Relaxed point defects in SiC (P63mc)

Each is one defect in a periodic cell, named by the atoms that it adds and removes. Nearby atoms may have rearranged, and its site needn't be the most stable one. Unless it was free, the lattice is the bulk crystal's, which may come from another functional.

O in place of one Si atom (C32OSi31, charge +2), loosely relaxed in HSE06:
64
Lattice="7.6885 2.6634 -5.0481 -1.5377 7.9901 -5.0481 7.6885 2.6634 5.0481" pbc="T T T"
C 4.615 9.751 -8.172
C 7.682 9.768 -8.168
Si 3.059 8.873 -7.552
Si 6.165 8.861 -7.535
C 4.607 6.217 -5.658
C 3.063 8.878 -5.661
C 9.22 8.87 -5.655
C 10.738 11.545 -5.668
C 7.765 6.075 -5.589
C 6.185 8.818 -5.647
Si 4.631 9.738 -5.057
Si 4.556 4.49 -4.988
O 7.94 4.576 -4.989
Si 6.157 7.039 -4.997
Si -0.05 7.143 -4.996
Si 3.062 7.114 -5.02
Si 9.27 7.105 -5.006
Si 7.692 9.762 -5.017
Si 10.768 9.752 -5.021
Si 12.301 12.354 -4.991
C 7.739 4.467 -3.16
C 12.285 7.111 -3.157
C 4.611 9.743 -3.161
C 1.524 4.429 -3.12
C 4.609 4.448 -3.125
C 10.777 4.453 -3.13
C 3.069 7.096 -3.128
C 6.151 7.102 -3.121
C 9.238 7.125 -3.125
C 7.684 9.79 -3.106
C 10.766 9.77 -3.131
C 13.857 9.753 -3.109
Si 6.138 3.539 -2.561
Si 0.006 3.51 -2.493
Si 9.276 3.539 -2.511
Si 3.069 3.552 -2.501
Si 1.534 6.207 -2.502
Si 4.612 6.226 -2.49
Si 10.763 6.223 -2.509
Si 7.704 6.267 -2.516
Si 3.076 8.872 -2.519
Si 6.15 8.883 -2.509
Si 9.225 8.902 -2.496
Si 12.301 8.879 -2.509
C 13.554 6.055 -0.706
C 6.181 3.544 -0.648
C 3.098 3.565 -0.61
C 9.219 3.55 -0.614
C 4.626 6.22 -0.602
C 7.703 6.206 -0.618
C 10.754 6.214 -0.614
C 6.149 8.881 -0.607
C 9.191 8.929 -0.599
C 1.456 1.025 -0.539
Si 3.098 1.816 0.038
Si 4.631 4.446 -0.005
Si 7.689 4.434 0.009
Si 10.748 4.441 0.029
Si 6.161 7.098 0.03
Si 9.207 7.136 0.03
C 7.66 4.424 1.925
C 10.743 4.441 1.928
Si 6.109 3.525 2.461
Si 9.193 3.578 2.556
